Relaxed structures: V2Rh2In

In V2Rh2In, a fraction x of the V atoms was replaced by Nb. Every composition used one cell of 10 atoms with 4 of these sites, and the atoms and the lattice relaxed.

V2Rh2In (started in I4/mmm), relaxed in HISS:
{"group": "Fmmm", "cell": {"a": 4.129, "b": 4.13, "c": 16.917}, "sites": [["In", "4a", 0, 0, 0], ["Rh", "8i", 0, 0, 0.3807], ["V", "8i", 0, 0, 0.2033]]}

NbV3Rh4In2 (Amm2), relaxed in PBEsol:
{"group": "Amm2", "cell": {"a": 4.236, "b": 4.236, "c": 16.788}, "sites": [["In", "2a", 0, 0, 0.9982], ["In", "2b", 0.5, 0, 0.4995], ["Nb", "2a", 0, 0, 0.203], ["Rh", "2a", 0, 0, 0.3811], ["Rh", "2a", 0, 0, 0.6148], ["Rh", "2b", 0.5, 0, 0.1149], ["Rh", "2b", 0.5, 0, 0.8825], ["V", "2a", 0, 0, 0.7995], ["V", "2b", 0.5, 0, 0.2996], ["V", "2b", 0.5, 0, 0.7069]]}

NbV3Rh4In2 (Amm2), relaxed in HISS:
{"group": "Amm2", "cell": {"a": 4.188, "b": 4.19, "c": 17.102}, "sites": [["In", "2a", 0, 0, 0.9982], ["In", "2b", 0.5, 0, 0.5001], ["Nb", "2a", 0, 0, 0.2012], ["Rh", "2a", 0, 0, 0.3808], ["Rh", "2a", 0, 0, 0.6145], ["Rh", "2b", 0.5, 0, 0.1141], ["Rh", "2b", 0.5, 0, 0.8825], ["V", "2a", 0, 0, 0.8012], ["V", "2b", 0.5, 0, 0.3012], ["V", "2b", 0.5, 0, 0.7063]]}

NbV3Rh4In2 (Amm2), relaxed in HSE06:
{"group": "Amm2", "cell": {"a": 4.206, "b": 4.208, "c": 17.146}, "sites": [["In", "2a", 0, 0, 0.9983], ["In", "2b", 0.5, 0, 0.5], ["Nb", "2a", 0, 0, 0.2018], ["Rh", "2a", 0, 0, 0.3804], ["Rh", "2a", 0, 0, 0.6149], ["Rh", "2b", 0.5, 0, 0.1147], ["Rh", "2b", 0.5, 0, 0.8821], ["V", "2a", 0, 0, 0.8005], ["V", "2b", 0.5, 0, 0.3006], ["V", "2b", 0.5, 0, 0.7066]]}

NbVRh2In (I4mm), relaxed in r2SCAN:
{"group": "I4mm", "cell": {"a": 3.049, "c": 17.051}, "sites": [["In", "2a", 0, 0, 0.0018], ["Nb", "2a", 0, 0, 0.7961], ["Rh", "2a", 0, 0, 0.39], ["Rh", "2a", 0, 0, 0.6172], ["V", "2a", 0, 0, 0.1949]]}

NbVRh2In (I4mm), relaxed in PBEsol:
{"group": "I4mm", "cell": {"a": 3.04, "c": 16.835}, "sites": [["In", "2a", 0, 0, 0.002], ["Nb", "2a", 0, 0, 0.7957], ["Rh", "2a", 0, 0, 0.3894], ["Rh", "2a", 0, 0, 0.6171], ["V", "2a", 0, 0, 0.1957]]}

NbVRh2In (started in I4mm), relaxed in HISS:
{"group": "Fmm2", "cell": {"a": 4.245, "b": 4.246, "c": 17.238}, "sites": [["In", "4a", 0, 0, 0.9987], ["Nb", "4a", 0, 0, 0.2035], ["Rh", "4a", 0, 0, 0.3825], ["Rh", "4a", 0, 0, 0.6096], ["V", "4a", 0, 0, 0.8057]]}

NbVRh2In (started in I4mm), relaxed in HSE06:
{"group": "Fmm2", "cell": {"a": 4.262, "b": 4.263, "c": 17.28}, "sites": [["In", "4a", 0, 0, 0.9986], ["Nb", "4a", 0, 0, 0.2037], ["Rh", "4a", 0, 0, 0.3822], ["Rh", "4a", 0, 0, 0.6102], ["V", "4a", 0, 0, 0.8053]]}

Nb3VRh4In2 (Amm2), relaxed in PBEsol:
{"group": "Amm2", "cell": {"a": 4.434, "b": 4.434, "c": 16.354}, "sites": [["In", "2a", 0, 0, 0.9979], ["In", "2b", 0.5, 0, 0.4999], ["Nb", "2a", 0, 0, 0.2001], ["Nb", "2b", 0.5, 0, 0.3043], ["Nb", "2b", 0.5, 0, 0.7003], ["Rh", "2a", 0, 0, 0.3864], ["Rh", "2a", 0, 0, 0.6101], ["Rh", "2b", 0.5, 0, 0.1121], ["Rh", "2b", 0.5, 0, 0.8865], ["V", "2a", 0, 0, 0.8023]]}

Nb3VRh4In2 (Amm2), relaxed in HISS:
{"group": "Amm2", "cell": {"a": 4.314, "b": 4.315, "c": 17.329}, "sites": [["In", "2a", 0, 0, 0.9985], ["In", "2b", 0.5, 0, 0.5006], ["Nb", "2a", 0, 0, 0.1994], ["Nb", "2b", 0.5, 0, 0.3068], ["Nb", "2b", 0.5, 0, 0.6996], ["Rh", "2a", 0, 0, 0.3865], ["Rh", "2a", 0, 0, 0.609], ["Rh", "2b", 0.5, 0, 0.1107], ["Rh", "2b", 0.5, 0, 0.8864], ["V", "2a", 0, 0, 0.8026]]}

Nb3VRh4In2 (Amm2), relaxed in HSE06:
{"group": "Amm2", "cell": {"a": 4.343, "b": 4.343, "c": 17.258}, "sites": [["In", "2a", 0, 0, 0.9984], ["In", "2b", 0.5, 0, 0.5003], ["Nb", "2a", 0, 0, 0.2], ["Nb", "2b", 0.5, 0, 0.3058], ["Nb", "2b", 0.5, 0, 0.7], ["Rh", "2a", 0, 0, 0.3857], ["Rh", "2a", 0, 0, 0.6098], ["Rh", "2b", 0.5, 0, 0.1121], ["Rh", "2b", 0.5, 0, 0.8856], ["V", "2a", 0, 0, 0.8023]]}

Nb2Rh2In (I4/mmm), relaxed in r2SCAN:
{"group": "I4/mmm", "cell": {"a": 3.216, "c": 16.316}, "sites": [["In", "2a", 0, 0, 0], ["Nb", "4e", 0, 0, 0.1961], ["Rh", "4e", 0, 0, 0.3902]]}

Nb2Rh2In (started in I4/mmm), relaxed in HISS (doubtful: it relaxed to a cell whose proportions differ from the given one's by over 8%):
{"group": "Fmmm", "cell": {"a": 4.384, "b": 4.385, "c": 17.335}, "sites": [["In", "4a", 0, 0, 0], ["Nb", "8i", 0, 0, 0.1957], ["Rh", "8i", 0, 0, 0.3901]]}
